Relaxed structures: β-Al0.25In0.25Ga1.5O3/β-Al0.75In0.5Ga0.75O3 on β-Al0.75In0.5Ga0.75O3(010)

Each layer is strained to the substrate's lattice, and an alloy is one ordered cell. In a superlattice, the layers' middles were held while the interfaces relaxed.

Bulk beta-Al0.25In0.25Ga1.5O3, strained in its (010) plane (Al0.25In0.25Ga1.5O3), relaxed in r2SCAN:
{"group": "Pm", "cell": {"a": 5.843, "b": 3.058, "c": 12.45, "beta": 102.93}, "sites": [["Al", "1b", 0.6825, 0.5, 0.8416], ["Ga", "1a", 0.1957, 0, 0.9044], ["Ga", "1a", 0.3275, 0, 0.6656], ["Ga", "1a", 0.7802, 0, 0.0786], ["Ga", "1b", 0.2165, 0.5, 0.4191], ["Ga", "1b", 0.2963, 0.5, 0.1487], ["Ga", "1b", 0.8099, 0.5, 0.6037], ["In", "1a", 0.6831, 0, 0.3416], ["O", "1a", 0.0928, 0, 0.1511], ["O", "1a", 0.2736, 0, 0.5043], ["O", "1a", 0.443, 0, 0.8293], ["O", "1a", 0.5471, 0, 0.1605], ["O", "1a", 0.7602, 0, 0.5195], ["O", "1a", 0.8794, 0, 0.8373], ["O", "1b", 0.1235, 0.5, 0.6711], ["O", "1b", 0.2456, 0.5, 0.9888], ["O", "1b", 0.4139, 0.5, 0.3206], ["O", "1b", 0.5751, 0.5, 0.6838], ["O", "1b", 0.7342, 0.5, 0.994], ["O", "1b", 0.9199, 0.5, 0.3366]]}

A superlattice of the two layers (14 Al, 31 Ga, 11 In and 84 O atoms), relaxed in r2SCAN:
140
Lattice="5.843 0 0 -2.7852 12.1345 0 0 0 21.5152" pbc="T T T"
O 2.969 6.282 0.022
In 0.06 8.051 0.036
Ga 1.303 1.797 1.499
O 1.519 3.846 1.533
O 4.404 4.023 1.518
Ga 0.072 5 1.548
Al 1.683 10.281 1.522
O -1.307 12.022 1.539
O 1.549 12.121 1.506
Ga 3.032 7.286 1.579
O 1.504 8.339 1.616
O -1.224 8.17 1.68
O 0.177 6.101 3.035
Ga 4.346 0.965 3.061
O 0.124 1.85 3.052
O 2.748 1.938 3.07
In 3.035 4.106 3.067
O 2.963 6.257 3.091
Ga 0.07 8.091 3.101
O 0.287 10.084 3.065
O 2.807 10.205 3.063
Ga -1.364 10.984 3.058
Ga 1.317 1.804 4.587
O 1.525 3.89 4.587
O 4.437 4.085 4.587
Ga 0.098 5.085 4.587
Ga 3.051 7.325 4.587
O -1.148 8.143 4.587
O 1.456 8.298 4.587
Al 1.644 10.212 4.587
O -1.319 11.999 4.587
O 1.521 12.061 4.587
Ga 4.34 0.954 6.116
O 0.122 1.834 6.116
O 2.749 1.948 6.116
In 3.04 4.145 6.116
O 0.194 6.119 6.116
O 2.995 6.304 6.116
Ga 0.06 8.076 6.116
O 0.279 10.063 6.116
O 2.806 10.16 6.116
Ga -1.375 10.974 6.116
O 1.517 3.881 7.643
O 4.439 4.075 7.647
Ga 3.052 7.312 7.646
O -1.146 8.129 7.627
O -1.313 12.01 7.635
Ga 1.306 1.8 7.665
Ga 0.094 5.084 7.651
O 1.466 8.308 7.652
Al 1.653 10.247 7.659
O 1.53 12.093 7.666
O 2.966 6.248 9.147
Ga 0.076 8.097 9.128
Ga 4.363 0.979 9.214
O 0.166 1.824 9.246
O 2.74 1.927 9.217
In 3.025 4.095 9.169
O 0.191 6.091 9.205
O 0.288 10.102 9.172
O 2.813 10.242 9.184
Ga -1.356 11.023 9.186
O -1.216 8.163 10.551
O 1.513 8.348 10.618
O 1.504 3.775 10.714
O 4.398 4.032 10.711
Ga 0.086 4.976 10.687
Ga 3.036 7.282 10.661
Al 1.688 10.301 10.724
O -1.295 12.072 10.7
O 4.339 0.013 10.787
Al 1.34 1.786 10.751
O 2.779 1.893 12.225
In 2.998 4.086 12.239
O 2.968 6.273 12.219
In 0.068 8.046 12.201
Ga -1.335 11.083 12.249
Al 4.375 1.004 12.27
O 0.16 1.774 12.262
O 0.193 5.915 12.273
O 0.332 10.206 12.253
O 2.849 10.26 12.254
O 4.354 0.09 13.8
Al 1.305 1.778 13.801
O 1.498 3.721 13.788
O 4.361 3.97 13.791
Ga 0.059 4.891 13.796
Ga 3.012 7.249 13.789
O -1.288 8.181 13.776
O 1.554 8.385 13.783
Al 1.707 10.358 13.797
O -1.288 12.091 13.785
Al 4.374 1.011 15.337
O 0.157 1.781 15.337
O 2.77 1.881 15.337
In 2.985 4.045 15.337
O 0.161 5.903 15.337
O 2.923 6.223 15.337
In 0.087 8.065 15.337
O 0.34 10.239 15.337
O 2.839 10.331 15.337
Ga -1.328 11.105 15.337
O 4.353 0.104 16.881
Al 1.307 1.777 16.881
O 1.489 3.723 16.881
O 4.36 3.972 16.881
Ga 0.055 4.895 16.881
Ga 3.013 7.237 16.881
O -1.295 8.179 16.881
O 1.568 8.394 16.881
Al 1.713 10.384 16.881
O -1.29 12.094 16.881
Al 4.377 1.017 18.404
O 0.158 1.788 18.411
O 2.77 1.884 18.43
In 2.986 4.065 18.42
O 0.159 5.904 18.417
O 2.929 6.235 18.434
In 0.079 8.055 18.429
O 0.34 10.223 18.405
O 2.851 10.297 18.409
Ga -1.325 11.088 18.418
O 4.351 0.037 19.888
Al 1.338 1.783 19.924
Al 1.711 10.331 19.944
O 1.503 3.746 19.95
O 4.359 3.98 19.962
Ga 0.058 4.892 19.958
Ga 3.014 7.26 19.973
O -1.297 8.205 19.982
O 1.548 8.38 19.972
O -1.295 12.083 19.964
O 0.166 1.829 21.43
Ga 4.358 0.995 21.466
O 2.731 1.925 21.46
In 2.996 4.105 21.509
O 0.181 5.928 21.473
O 0.332 10.204 21.498
O 2.838 10.251 21.498
Ga -1.342 11.062 21.491
